Relaxed surfaces of ZrGd2O5 (C2/c)

Miller indices refer to the conventional cell with roughly a = 11.9 Å, b = 5.3 Å, c = 7.5 Å, beta = 108.4°. A slab's termination, or an adsorbate's site, needn't be the most stable one. Unless it was free, the lattice is the bulk crystal's, which may come from another functional.

A (310) slab (16 Gd, 40 O and 8 Zr atoms), relaxed in r2SCAN with the first 28 atoms held:
64
Lattice="7.5953 0 0 2.029 9.8123 0 0 0 26.4997" pbc="T T F"
O 1.822 2.769 11.064
O 2.159 9.759 11.211
O 6.206 2.71 11.306
Gd 4.033 3.891 11.602
Zr 2.029 0.743 11.741
Zr 5.827 0.743 11.741
Gd 5.852 7.109 11.682
Gd 7.831 4.19 11.801
Gd 2.054 7.408 11.881
O 7.477 8.589 12.177
O 3.928 1.54 12.272
O 4.265 8.53 12.419
O 5.62 5.12 12.628
O 2.408 4.92 12.776
O 1.65 1.101 13.724
O 6.034 0.901 13.872
O 1.822 7.304 14.081
O 7.725 4.481 14.228
O 6.206 7.244 14.322
Gd 4.033 8.426 14.619
Gd 3.823 1.831 14.699
Zr 2.029 5.278 14.758
Zr 5.827 5.278 14.758
Gd 7.831 8.725 14.818
Gd 7.62 2.13 14.898
O 5.448 3.311 15.194
O 3.928 6.075 15.288
O 2.236 3.252 15.436
O 3.908 1.626 7.762
O 7.857 1.568 8.071
O 3.849 7.995 8.082
O 2.147 5.413 8.244
O 8.097 8.033 8.205
Gd 5.98 9.316 8.402
Gd 2.113 2.699 8.728
Gd 5.864 2.521 8.797
Zr 3.965 6.129 8.843
Gd 2.237 9.406 8.849
Zr 7.909 6.098 8.877
O 7.439 4.151 9.083
O 5.936 6.716 9.271
O 4.222 4.013 9.383
O 5.524 0.494 9.719
O 2.409 0.382 9.754
O 3.671 6.391 10.744
O 8.074 6.208 10.889
O 5.608 9.626 15.611
O 2.416 9.443 15.755
O 1.649 5.639 16.746
O 6.13 5.528 16.78
O 7.432 2.008 17.117
O 7.746 9.118 17.229
O 4.215 1.871 17.417
Zr 5.774 9.736 17.622
Gd 5.789 3.5 17.703
Gd 3.85 6.427 17.651
Zr 2.122 9.704 17.657
Gd 1.945 3.322 17.772
Gd 7.702 6.518 18.097
O 1.911 0.608 18.256
O 5.585 7.801 18.294
O 3.796 4.454 18.429
O 2.238 7.838 18.418
O 7.746 4.396 18.737

A (100) slab (8 Gd, 20 O and 4 Zr atoms), relaxed in r2SCAN with the first 10 atoms held:
32
Lattice="5.4463 0 0 0 7.5953 0 0 0 26.2504" pbc="T T F"
Gd 5.267 0.025 12.718
Gd 0.18 3.823 12.718
O 4.034 2.236 12.891
O 1.412 6.034 12.891
O 1.327 1.65 13.125
O 4.119 5.448 13.125
O 3.68 0.13 14.577
Zr 2.723 2.029 14.577
O 1.766 3.928 14.577
Zr 2.723 5.827 14.577
O 0.264 5.76 8.728
O 1.366 1.996 8.925
O 4.358 1.947 9.027
Zr 0.163 0.246 9.269
Zr 0.145 3.696 9.271
O 1.429 0.048 10.735
Gd 2.861 1.968 10.715
O 4.232 4.022 10.676
O 1.449 3.875 10.839
O 4.19 7.516 10.763
Gd 2.765 5.748 11.156
O 4.213 2.351 16.041
O 4.167 5.541 16.057
Gd 5.239 0.173 16.314
O 1.543 1.699 16.312
O 1.496 6.195 16.252
Gd 0.342 3.958 16.576
Gd 3.095 2.259 18.006
Gd 3.088 5.662 18.007
O 4.073 0.163 18.133
O 1.732 3.962 18.216
O 4.389 3.968 18.349
